Relaxed crystal structures

KFePdO4 (P2/m), relaxed in r2SCAN:
{"group": "P2/m", "cell": {"a": 5.223, "b": 3.051, "c": 6.492, "beta": 106.05}, "sites": [["K", "1a", 0, 0, 0], ["Fe", "1g", 0.5, 0, 0.5], ["Pd", "1f", 0, 0.5, 0.5], ["O", "2m", 0.2169, 0, 0.663], ["O", "2n", 0.2749, 0.5, 0.3341]]}

FeO2 (Ima2), relaxed in r2SCAN:
{"group": "Ima2", "cell": {"a": 5.857, "b": 6.865, "c": 5.606}, "sites": [["Fe", "4b", 0.25, 0.128, 0], ["O", "4a", 0, 0, 0.0683], ["O", "4b", 0.25, 0.1729, 0.6864]]}

FeSbO4 (Cmmm), relaxed in r2SCAN:
{"group": "Cmmm", "cell": {"a": 6.69, "b": 6.452, "c": 3.085}, "sites": [["Fe", "2a", 0, 0, 0], ["Sb", "2c", 0.5, 0, 0.5], ["O", "4g", 0.3069, 0, 0], ["O", "4j", 0, 0.1962, 0.5]]}

Sr2FeRhO4 (I4/mmm), relaxed in r2SCAN:
{"group": "I4/mmm", "cell": {"a": 5.639, "c": 6.82}, "sites": [["Sr", "4d", 0, 0.5, 0.25], ["Fe", "2a", 0, 0, 0], ["Rh", "2b", 0, 0, 0.5], ["O", "8h", 0.2437, 0.2437, 0]]}

Zn3FeO4 (I-42m), relaxed in r2SCAN:
{"group": "I-42m", "cell": {"a": 4.647, "c": 8.853}, "sites": [["Fe", "2a", 0, 0, 0], ["Zn", "2b", 0, 0, 0.5], ["Zn", "4d", 0, 0.5, 0.25], ["O", "8i", 0.2516, 0.2516, 0.1245]]}

BiFeO4 (Cmmm), relaxed in r2SCAN:
{"group": "Cmmm", "cell": {"a": 6.754, "b": 6.605, "c": 3.24}, "sites": [["Fe", "2a", 0, 0, 0], ["Bi", "2c", 0.5, 0, 0.5], ["O", "4g", 0.2951, 0, 0], ["O", "4j", 0, 0.1847, 0.5]]}

ZnFeInO4 (R3m), relaxed in r2SCAN:
{"group": "R3m", "cell": {"a": 3.314, "c": 26.058}, "sites": [["In", "3a", 0, 0, 0], ["Fe", "3a", 0, 0, 0.2155], ["Zn", "3a", 0, 0, 0.7829], ["O", "3a", 0, 0, 0.2921], ["O", "3a", 0, 0, 0.7073], ["O", "3a", 0, 0, 0.1379], ["O", "3a", 0, 0, 0.8814]]}

Sr2FeO3 (Immm), relaxed in r2SCAN:
{"group": "Immm", "cell": {"a": 3.915, "b": 3.553, "c": 12.871}, "sites": [["Sr", "4i", 0, 0, 0.3514], ["Fe", "2a", 0, 0, 0], ["O", "4i", 0, 0, 0.1563], ["O", "2b", 0, 0.5, 0.5]]}
